Relaxed structures from a DFT study of amorphous IrAl; melt-quenched

They can include metastable forms, forms that only their symmetry keeps from distorting, and reference structures, such as a clean host or a free molecule. Many lattices were held, and may come from another functional. Learned potentials proposed many of the starting structures, and made any amorphous part.

A cell of the glass (70 Al and 70 Ir atoms), relaxed in PBEsol with its volume free:
140
Lattice="12.6355 0 0 0 12.6355 0 0 0 12.6355" pbc="T T T"
Al 10.812 2.521 0.107
Al 2.867 0.443 0.209
Al 6.996 0.363 0.166
Ir 0.638 1.606 0.28
Al 5.613 8.547 0.438
Ir 4.541 10.789 0.436
Ir 8.239 2.51 0.468
Ir 2.152 3.839 0.537
Ir 10.579 7.493 0.521
Al 2.284 9.661 0.731
Al 8.104 10.245 0.716
Al 8.065 7.155 0.752
Ir 10.701 10.522 0.879
Ir 9.668 0.381 1.025
Ir 9.487 4.953 0.958
Al 4.9 5.276 1.025
Ir 12.254 4.208 1.2
Al 0.519 6.679 1.172
Ir 4.963 0.521 1.662
Al 12.121 12.621 1.669
Ir 6.019 3.097 1.841
Al 3.61 2.718 2.138
Ir 3.939 8.668 2.318
Ir 7.121 5.472 2.378
Ir 12.239 8.642 2.428
Ir 7.142 8.742 2.409
Al 9.722 8.764 2.538
Ir 1.968 0.848 2.574
Ir 9.894 2.82 2.567
Al 11.013 6.061 2.604
Ir 7.675 1.134 2.693
Al 2.941 6.318 2.657
Ir 1.077 10.858 2.651
Al 6.224 11.185 2.672
Al 3.526 11.39 2.743
Ir 8.734 11.187 2.911
Al 12.338 2.448 3.09
Ir 1.692 3.952 3.101
Al 5.562 7.062 3.301
Al 11.196 10.849 3.404
Ir 4.561 4.703 3.541
Ir 0.69 6.329 3.641
Al 10.084 0.62 3.674
Al 5.275 1.531 3.846
Al 7.66 3.39 3.817
Al 1.864 8.661 3.762
Ir 12.513 0.212 4.249
Ir 9.367 5.124 4.153
Al 8.254 7.425 4.249
Al 2.462 2.106 4.616
Al 4.535 9.572 4.64
Ir 10.98 7.563 4.693
Ir 7.129 9.843 4.892
Ir 2.275 11.882 4.918
Ir 5.198 11.897 4.93
Al 7.832 12.27 4.957
Al 10.348 2.902 5.107
Ir 3.862 7.192 5.062
Ir 9.681 9.836 5.122
Ir 12.605 9.806 5.108
Ir 6.621 5.424 5.165
Al 2.511 4.967 5.269
Al 11.671 5.186 5.274
Ir 6.92 1.786 5.566
Ir 0.293 3.034 5.576
Al 5.053 3.473 5.734
Al 0.628 7.441 5.905
Al 6.191 7.733 6.005
Al 10.983 11.836 6.152
Ir 2.478 9.157 6.259
Ir 3.921 1.213 6.377
Al 9.383 6.318 6.35
Al 1.231 0.923 6.598
Ir 8.355 3.801 6.551
Ir 9.407 1.168 6.688
Al 3.688 11.319 6.834
Al 10.916 8.946 6.988
Al 0.898 10.987 7.085
Ir 8.468 11.279 7.128
Al 4.796 5.663 7.163
Ir 8.258 8.584 7.2
Al 6.189 10.114 7.227
Al 6.234 0.12 7.255
Al 0.707 4.645 7.349
Ir 3.212 3.683 7.405
Ir 2.403 6.536 7.426
Al 11.337 2.487 7.628
Ir 11.523 6.507 7.574
Ir 7.299 5.999 7.703
Ir 4.569 8.217 7.845
Ir 6.06 2.642 7.993
Ir 0.458 8.789 8.238
Ir 12.127 12.632 8.321
Al 9.683 4.826 8.483
Ir 0.991 2.34 8.633
Al 8.473 2.41 8.714
Ir 2.275 12.41 8.731
Al 2.784 9.628 8.819
Al 4.307 1.222 9.044
Al 9.571 7.63 9.005
Ir 4.832 11.293 9.005
Al 9.746 12.489 8.981
Ir 10.78 10.14 9.187
Al 0.846 6.659 9.316
Al 6.583 7.783 9.27
Al 8.186 10.165 9.29
Ir 11.927 4.432 9.414
Ir 7.271 0.22 9.473
Al 2.158 4.463 9.538
Al 4.69 3.749 9.665
Al 7.193 4.876 9.847
Al 3.644 6.874 9.799
Al 0.431 10.72 9.923
Ir 11.28 1.844 10.184
Ir 11.618 7.653 10.474
Al 0.881 0.66 10.593
Ir 4.594 8.997 10.743
Ir 6.755 2.579 10.786
Ir 9.379 3.789 10.783
Ir 2.768 2.348 10.865
Ir 1.692 8.689 10.971
Al 3.065 11.111 11.003
Al 8.995 1.266 11.131
Ir 8.854 6.53 11.118
Al 6.259 10.985 11.073
Al 0.422 3.413 11.326
Ir 7.401 8.835 11.32
Ir 4.923 0.381 11.365
Al 9.892 9.164 11.382
Ir 8.828 11.419 11.399
Ir 3.7 4.993 11.477
Ir 5.979 6.56 11.488
Ir 1.069 5.869 11.613
Al 11.19 12.326 11.601
Al 11.143 5.434 11.7
Al 4.792 2.724 12.348
Ir 0.817 11.438 12.346
Al 7.213 4.639 12.455
Al 3.259 7.313 12.457
Al 12.421 9.082 12.473

A cell of the glass (70 Al and 70 Ir atoms), relaxed in PBEsol with its volume free:
140
Lattice="12.6305 0 0 0 12.6305 0 0 0 12.6305" pbc="T T T"
Al 12.196 1.069 0.052
Al 3.914 5.294 0.132
Al 1.057 5.423 0.114
Al 3.992 1.146 0.286
Ir 3.224 7.818 0.334
Ir 1.79 12.373 0.334
Ir 1.481 2.615 0.419
Ir 12.139 10.434 0.371
Ir 0.486 7.943 0.639
Ir 9.428 8.997 0.599
Ir 10.8 6.68 0.736
Al 11.857 3.579 1.133
Al 9.368 4.596 1.106
Al 6.921 8.937 1.092
Ir 10.267 0.081 1.164
Ir 6.421 1.918 1.284
Al 6.118 12.073 1.314
Al 6.163 4.422 1.465
Ir 5.447 6.792 1.586
Ir 8.077 6.735 1.742
Ir 3.918 3.163 1.779
Al 9.097 2.122 1.887
Al 3.535 11.367 1.871
Al 8.586 11.079 2.099
Al 4.39 8.917 2.197
Ir 12.605 5.611 2.346
Al 0.223 11.985 2.334
Al 2.267 1.163 2.435
Al 2.027 7.195 2.383
Ir 1.627 9.786 2.55
Ir 12.132 1.708 2.692
Al 1.659 3.772 2.665
Al 3.85 5.312 2.818
Ir 10.945 10.501 2.812
Al 12.098 8.18 2.954
Ir 7.916 3.97 3.104
Al 9.909 6.109 3.138
Al 9.102 8.68 3.074
Ir 7.653 0.507 3.269
Ir 4.771 0.32 3.362
Al 5.673 2.755 3.594
Ir 10.666 3.794 3.566
Ir 6.614 8.632 3.621
Al 10.139 0.093 3.798
Al 6.778 6.065 3.971
Ir 4.107 10.154 4.219
Al 6.353 11.128 4.177
Ir 4.444 7.141 4.286
Ir 3.217 2.369 4.43
Ir 1.854 5.829 4.412
Ir 2.396 12.132 4.447
Al 0.62 1.068 4.685
Al 2.351 8.547 4.653
Al 0.215 10.437 4.716
Ir 0.429 3.552 4.773
Ir 11.676 6.148 4.754
Ir 8.678 10.687 4.763
Al 8.784 2.491 4.91
Ir 10.734 8.869 4.994
Al 4.563 4.728 5.218
Ir 8.912 5.459 5.341
Ir 11.045 1.711 5.442
Al 6.424 1.069 5.51
Al 8.162 8.026 5.622
Ir 6.737 3.758 5.727
Ir 0.478 7.939 5.949
Al 5.01 8.833 6.132
Ir 4.763 12.033 6.12
Al 10.963 4.213 6.244
Al 10.638 11.286 6.234
Al 3.074 6.67 6.447
Ir 8.731 0.433 6.471
Al 2.41 1.213 6.502
Ir 2.652 4.008 6.459
Ir 6.163 6.588 6.516
Al 2.622 10.776 6.58
Ir 0.357 12.227 6.698
Ir 0.451 5.289 6.81
Al 10.52 7.124 6.8
Al 7.179 11.005 6.831
Ir 4.606 2.156 7.147
Ir 0.366 2.556 7.392
Ir 9.296 9.388 7.362
Al 0.168 9.825 7.473
Ir 9.413 2.922 7.553
Al 7.072 2.348 7.712
Al 8.169 5.169 7.677
Al 4.92 4.714 7.82
Al 10.93 0.907 7.857
Ir 2.513 8.674 7.902
Ir 4.887 10.205 8.22
Al 0.502 7.144 8.336
Al 7.008 8.687 8.258
Al 3.856 0.023 8.479
Ir 6.388 0.076 8.465
Ir 2.511 5.666 8.64
Al 2.603 2.941 8.726
Ir 10.829 5.5 8.664
Al 4.584 7.55 8.668
Ir 11.171 11.148 8.817
Al 0.703 0.733 9.023
Ir 11.202 8.458 9.025
Al 8.796 12.239 9.044
Ir 1.911 11.231 9.069
Al 0.386 4.491 9.265
Ir 6.777 6.429 9.268
Al 9.086 7.279 9.363
Al 10.622 3.008 9.621
Al 5.087 1.92 9.685
Ir 8.981 9.913 9.947
Ir 8.002 1.94 9.96
Al 6.533 4.037 9.962
Al 0.893 9.104 10.084
Al 6.41 10.736 10.177
Ir 8.839 4.72 10.321
Ir 4.508 5.439 10.286
Ir 3.399 9.246 10.442
Ir 10.796 0.642 10.487
Ir 2.756 1.306 10.65
Ir 0.236 2.5 10.665
Ir 0.009 6.672 10.773
Al 2.472 6.901 10.807
Al 0.167 11.643 10.927
Ir 2.362 4.097 11.049
Al 3.588 11.651 11.118
Ir 7.449 8.356 11.201
Al 11.029 4.982 11.436
Al 5.148 7.671 11.43
Ir 5.901 0.31 11.463
Al 11.172 8.548 11.529
Al 10.172 11.142 11.698
Ir 5.015 3.209 11.817
Ir 6.63 5.648 12.003
Al 8.881 6.625 11.951
Al 8.413 0.643 12.101
Al 7.599 3.172 12.138
Ir 10.098 2.732 12.154
Ir 7.709 10.913 12.369
Al 2.017 9.926 12.536
Ir 4.985 10.149 12.619

A cell of the glass (70 Al and 70 Ir atoms), relaxed in PBEsol with its volume free:
140
Lattice="12.6933 0 0 0 12.6933 0 0 0 12.6933" pbc="T T T"
Al 5.392 3.554 0.115
Al 5.728 11.976 0.231
Al 1.834 1.457 0.257
Ir 10.663 11.519 0.444
Ir 9.668 1.291 0.533
Al 8.774 5.68 0.455
Ir 8.365 7.996 0.466
Al 8.349 10.517 0.498
Ir 1.008 6.071 0.7
Al 6.193 6.274 0.691
Al 10.671 9.062 0.708
Ir 10.278 3.88 0.94
Ir 3.305 12.318 0.913
Ir 4.423 7.917 1.01
Ir 6.785 1.518 1.218
Al 11.973 2.011 1.278
Ir 10.994 6.642 1.289
Al 2.37 4.045 1.415
Ir 3.906 2.191 1.612
Ir 0.439 12.464 1.627
Ir 7.288 4.248 1.73
Ir 0.387 8.573 1.811
Al 2.149 10.314 1.93
Ir 4.849 10.335 2.098
Al 12.338 4.422 2.214
Al 6.914 8.95 2.328
Ir 4.368 5.347 2.359
Al 8.013 12.481 2.483
Al 10.736 0.138 2.563
Al 5.115 0.24 2.646
Al 2.572 7.341 2.649
Al 11.945 10.581 2.609
Al 8.801 2.425 2.7
Ir 9.31 10.349 2.737
Ir 1.23 2.3 2.853
Al 9.513 7.809 2.853
Al 9.662 5.074 3.139
Al 5.527 3.217 3.192
Ir 7.407 6.519 3.169
Al 12.37 6.813 3.377
Al 2.361 12.615 3.371
Ir 1.64 5.227 3.469
Ir 4.855 7.907 3.596
Al 11.69 2.404 4.171
Ir 3.313 10.247 4.18
Ir 6.912 1.336 4.267
Ir 11.364 8.886 4.336
Al 1.109 9.188 4.263
Ir 3.893 1.695 4.446
Ir 7.485 4.13 4.494
Ir 12.579 12.583 4.541
Ir 9.708 0.902 4.594
Ir 3.684 4.272 4.727
Ir 11.724 4.829 4.708
Ir 8.165 8.769 4.699
Al 5.879 9.778 4.815
Al 10.449 11.223 4.811
Ir 7.769 11.465 4.808
Ir 5.187 12.069 4.941
Al 5.457 5.918 4.981
Al 1.518 1.719 5.298
Ir 0.865 7.142 5.636
Al 10.171 7.141 5.635
Al 3.178 8.098 5.613
Al 1.79 11.398 5.799
Al 1.319 4.719 5.943
Ir 7.788 6.398 5.879
Al 9.549 4.748 5.994
Al 8.315 2.282 6.059
Al 5.503 3.003 6.237
Ir 10.888 2.842 6.54
Ir 5.526 8.026 6.499
Ir 10.026 9.611 6.598
Ir 6.647 0.417 6.806
Al 3.758 0.492 6.803
Al 11.256 0.477 6.772
Ir 3.936 10.513 6.817
Ir 3.4 5.793 6.936
Ir 2.818 2.977 6.997
Al 8.72 11.849 6.971
Al 11.961 8.108 7.231
Al 12.257 10.795 7.171
Ir 11.839 5.344 7.347
Al 7.922 8.477 7.27
Ir 7.574 4.181 7.435
Ir 1.067 0.433 7.48
Ir 1.502 9.316 7.551
Al 0.381 2.943 7.721
Al 6.22 10.71 7.806
Al 6.271 6.3 8.113
Al 1.357 6.802 8.144
Ir 9.007 1.451 8.206
Al 3.934 8.427 8.339
Ir 4.865 4.32 8.603
Ir 10.385 11.617 8.639
Ir 6.402 2.129 8.672
Al 9.971 3.902 8.653
Ir 8.774 6.445 8.744
Al 2.555 11.439 8.83
Al 9.962 8.748 8.876
Ir 4.9 12.556 9
Al 3.851 2.072 9.128
Ir 11.494 1.578 9.168
Al 2.266 4.185 9.208
Ir 6.42 8.633 9.302
Ir 7.53 12.432 9.382
Ir 11.673 6.813 9.52
Ir 3.367 6.332 9.626
Al 0.104 9.095 9.65
Al 12.639 12.073 9.674
Ir 12.437 4.233 9.796
Al 7.268 4.167 9.919
Ir 2.518 9.156 10.239
Al 4.865 10.436 10.23
Al 1.081 1.949 10.338
Al 8.102 10.239 10.479
Al 1.227 6.242 10.807
Al 10.08 12.64 10.818
Ir 9.48 4.831 10.903
Al 7.392 6.911 10.906
Ir 10.727 9.913 10.874
Ir 5.4 5.391 11.035
Ir 6.116 1.544 11.136
Al 4.672 7.861 11.137
Al 9.96 7.487 11.235
Al 3.844 0.564 11.313
Al 10.871 2.751 11.315
Ir 1.84 11.699 11.253
Ir 3.194 3.012 11.394
Ir 12.251 0.683 11.876
Al 11.675 5.429 11.943
Ir 12.461 8.018 11.904
Ir 7.914 12.529 11.947
Al 8.107 3.014 12.241
Ir 6.262 9.535 12.265
Ir 0.495 3.48 12.431
Ir 3.65 10.126 12.417
Al 0.142 10.505 12.494
Al 3.465 5.811 12.567
Al 2.131 8.233 12.647
